Relaxed structures: Pt3Sn(111) on MoN-ended MoN(11−20) (δ-MoN structure)

The metal film is strained to fit the substrate, and the learned potential PET-MAD placed it. DFT then relaxed the substrate's upper half and the film's two nearest planes, with the rest of the film rigid.

The interface (24 Mo, 24 N, 24 Pt and 8 Sn atoms), relaxed in r2SCAN+rVV10:
80
Lattice="0 5.6299 0 -9.9133 0 0 0 0 28.5027" pbc="T T F"
N -7.59 1.477 5.5
N -2.324 4.293 5.5
Mo -7.416 0.028 6.699
Mo -2.439 0.037 6.731
N -3.948 1.352 6.703
Mo -2.496 2.845 6.699
Mo -7.475 2.851 6.731
N -5.965 4.165 6.704
N -0.991 1.43 6.777
N -8.922 4.245 6.776
Mo -9.874 0.001 8.04
Mo -4.79 2.734 7.994
Mo -0.04 2.817 8.04
Mo -5.123 5.549 7.994
N -6.64 1.51 8.051
N -3.273 4.325 8.051
Mo -2.546 2.806 9.38
Mo -7.367 5.621 9.38
N -9.088 1.361 9.497
N -4.131 1.361 9.498
N -5.782 4.176 9.498
N -0.826 4.176 9.497
Mo -7.503 2.806 9.615
Mo -2.41 5.621 9.615
Mo -4.866 0.004 10.926
N -6.622 1.291 10.907
N -1.651 1.528 10.892
Mo -9.806 2.803 10.9
Mo -5.047 2.819 10.922
N -3.296 4.107 10.912
N -8.257 4.35 10.887
Mo -0.098 5.618 10.9
Mo -7.481 2.823 12.206
Mo -2.428 5.626 12.217
N -9.102 1.429 12.373
N -4.09 1.388 12.355
N -5.816 4.201 12.358
N -0.807 4.242 12.368
Mo -2.438 2.787 12.52
Mo -7.461 5.617 12.55
N -6.524 1.534 13.579
N -3.371 4.327 13.605
Mo -5.102 0.051 13.675
N -1.614 1.204 13.701
Mo -0.224 2.761 13.719
Mo -4.792 2.874 13.697
N -8.301 4.019 13.669
Mo -9.695 5.574 13.745
Pt -7.207 0.851 15.387
Pt -2.762 3.705 15.473
Sn -2.299 0.69 15.784
Sn -7.667 3.474 15.821
Pt -4.717 1.593 16.008
Pt -5.275 4.449 16.016
Pt -9.72 1.513 16.123
Pt -0.23 4.295 16.092
Pt -6.847 1.466 18.145
Pt -2.012 4.224 18.205
Pt -1.796 1.397 18.305
Pt -6.799 4.269 18.33
Sn -9.22 0.054 18.384
Pt -4.349 0.11 18.355
Pt -9.295 2.934 18.405
Sn -4.319 2.907 18.352
Sn -5.914 0.066 20.641
Pt -0.957 0.066 20.641
Pt -8.392 1.474 20.641
Pt -3.436 1.474 20.641
Pt -5.914 2.881 20.641
Sn -0.957 2.881 20.641
Pt -8.392 4.289 20.641
Pt -3.436 4.289 20.641
Pt -7.566 0.066 22.956
Sn -2.61 0.066 22.956
Pt -5.088 1.474 22.956
Pt -0.131 1.474 22.956
Sn -7.566 2.881 22.956
Pt -2.61 2.881 22.956
Pt -5.088 4.289 22.956
Pt -0.131 4.289 22.956

The substrate's slab alone (24 Mo and 24 N atoms), relaxed in r2SCAN+rVV10:
48
Lattice="0 5.6299 0 -9.9133 0 0 0 0 28.5027" pbc="T T F"
N -7.59 1.477 5.5
N -2.324 4.293 5.5
Mo -7.416 0.028 6.699
Mo -2.439 0.037 6.731
N -3.948 1.352 6.703
Mo -2.496 2.845 6.699
Mo -7.475 2.851 6.731
N -5.965 4.165 6.704
N -0.991 1.43 6.777
N -8.922 4.245 6.776
Mo -9.874 0.001 8.04
Mo -4.79 2.734 7.994
Mo -0.04 2.817 8.04
Mo -5.123 5.549 7.994
N -6.64 1.51 8.051
N -3.273 4.325 8.051
Mo -2.546 2.806 9.38
Mo -7.367 5.621 9.38
N -9.088 1.361 9.497
N -4.131 1.361 9.498
N -5.782 4.176 9.498
N -0.826 4.176 9.497
Mo -7.503 2.806 9.615
Mo -2.41 5.621 9.615
Mo -4.905 0.001 10.918
N -6.612 1.336 10.913
N -1.654 1.512 10.898
Mo -9.824 2.809 10.888
Mo -5.008 2.816 10.918
N -3.302 4.151 10.913
N -8.259 4.327 10.899
Mo -0.089 5.624 10.887
N -9.06 1.41 12.345
N -4.079 1.379 12.336
Mo -7.458 2.81 12.311
N -5.833 4.193 12.336
N -0.852 4.224 12.344
Mo -2.455 5.624 12.311
Mo -2.478 2.8 12.534
Mo -7.434 5.616 12.534
Mo -5.085 0.054 13.545
Mo -4.828 2.869 13.545
Mo -0.1 2.769 13.555
Mo -9.812 5.585 13.557
N -1.53 1.369 13.697
N -6.481 1.454 13.682
N -8.383 4.185 13.697
N -3.432 4.269 13.682

The strained film alone (24 Pt and 8 Sn atoms), relaxed in r2SCAN+rVV10:
32
Lattice="0 5.6299 0 -9.9133 0 0 0 0 28.5027" pbc="T T F"
Sn -2.625 0.066 15.857
Sn -7.585 2.877 15.856
Pt -7.606 0.115 16.073
Pt -5.04 1.416 16.068
Pt -0.201 1.431 16.067
Pt -2.633 2.94 16.062
Pt -5.162 4.214 16.074
Pt -0.089 4.262 16.067
Pt -4.266 0.023 18.349
Sn -9.228 0.06 18.285
Pt -6.727 1.499 18.335
Pt -1.829 1.484 18.338
Pt -9.222 2.845 18.348
Sn -4.271 2.871 18.285
Pt -6.786 4.306 18.346
Pt -1.766 4.309 18.348
Sn -5.914 0.066 20.641
Pt -0.957 0.066 20.641
Pt -8.392 1.474 20.641
Pt -3.436 1.474 20.641
Pt -5.914 2.881 20.641
Sn -0.957 2.881 20.641
Pt -8.392 4.289 20.641
Pt -3.436 4.289 20.641
Pt -7.566 0.066 22.956
Sn -2.61 0.066 22.956
Pt -5.088 1.474 22.956
Pt -0.131 1.474 22.956
Sn -7.566 2.881 22.956
Pt -2.61 2.881 22.956
Pt -5.088 4.289 22.956
Pt -0.131 4.289 22.956

The substrate's slab alone (24 Mo and 24 N atoms), relaxed in r2SCAN+rVV10:
48
Lattice="0 5.6299 0 -9.9133 0 0 0 0 28.5027" pbc="T T F"
N -7.59 1.477 5.5
N -2.324 4.293 5.5
Mo -7.416 0.028 6.699
Mo -2.439 0.037 6.731
N -3.948 1.352 6.703
Mo -2.496 2.845 6.699
Mo -7.475 2.851 6.731
N -5.965 4.165 6.704
N -0.991 1.43 6.777
N -8.922 4.245 6.776
Mo -9.874 0.001 8.04
Mo -4.79 2.734 7.994
Mo -0.04 2.817 8.04
Mo -5.123 5.549 7.994
N -6.64 1.51 8.051
N -3.273 4.325 8.051
Mo -2.546 2.806 9.38
Mo -7.367 5.621 9.38
N -9.088 1.361 9.497
N -4.131 1.361 9.498
N -5.782 4.176 9.498
N -0.826 4.176 9.497
Mo -7.503 2.806 9.615
Mo -2.41 5.621 9.615
Mo -4.99 0.022 10.922
Mo -0.093 0.042 10.879
N -6.615 1.375 10.907
N -1.662 1.542 10.905
Mo -4.923 2.837 10.923
Mo -9.82 2.857 10.879
N -3.298 4.19 10.907
N -8.251 4.356 10.905
Mo -2.44 0.017 12.328
N -9.064 1.332 12.337
N -4.076 1.37 12.326
Mo -7.473 2.832 12.328
N -0.849 4.147 12.337
N -5.837 4.185 12.326
Mo -7.399 0.002 12.539
Mo -2.514 2.817 12.539
Mo -5.088 0.071 13.542
Mo -0.161 0.099 13.528
Mo -9.752 2.913 13.529
Mo -4.825 2.886 13.542
N -6.493 1.493 13.674
N -1.54 1.49 13.708
N -8.373 4.305 13.709
N -3.42 4.308 13.674

The strained film alone (24 Pt and 8 Sn atoms), relaxed in r2SCAN+rVV10:
32
Lattice="0 5.6299 0 -9.9133 0 0 0 0 28.5027" pbc="T T F"
Sn -2.22 1.061 15.727
Sn -7.176 3.876 15.727
Pt -7.19 1.063 15.935
Pt -9.653 2.459 15.94
Pt -4.694 2.477 15.94
Pt -2.234 3.878 15.935
Pt -9.651 5.292 15.94
Pt -4.696 5.274 15.94
Sn -8.819 1.061 18.161
Pt -3.856 1.061 18.215
Pt -6.346 2.475 18.214
Pt -1.391 2.464 18.214
Pt -8.813 3.876 18.215
Sn -3.862 3.876 18.161
Pt -6.347 5.279 18.214
Pt -1.39 5.29 18.214
Sn -5.508 1.061 20.511
Pt -0.551 1.061 20.511
Pt -7.986 2.468 20.511
Pt -3.029 2.468 20.511
Pt -5.508 3.876 20.511
Sn -0.551 3.876 20.511
Pt -7.986 5.283 20.511
Pt -3.029 5.283 20.511
Pt -7.16 1.061 22.826
Sn -2.203 1.061 22.826
Pt -9.638 2.468 22.826
Pt -4.682 2.468 22.826
Sn -7.16 3.876 22.826
Pt -2.203 3.876 22.826
Pt -9.638 5.283 22.826
Pt -4.682 5.283 22.826
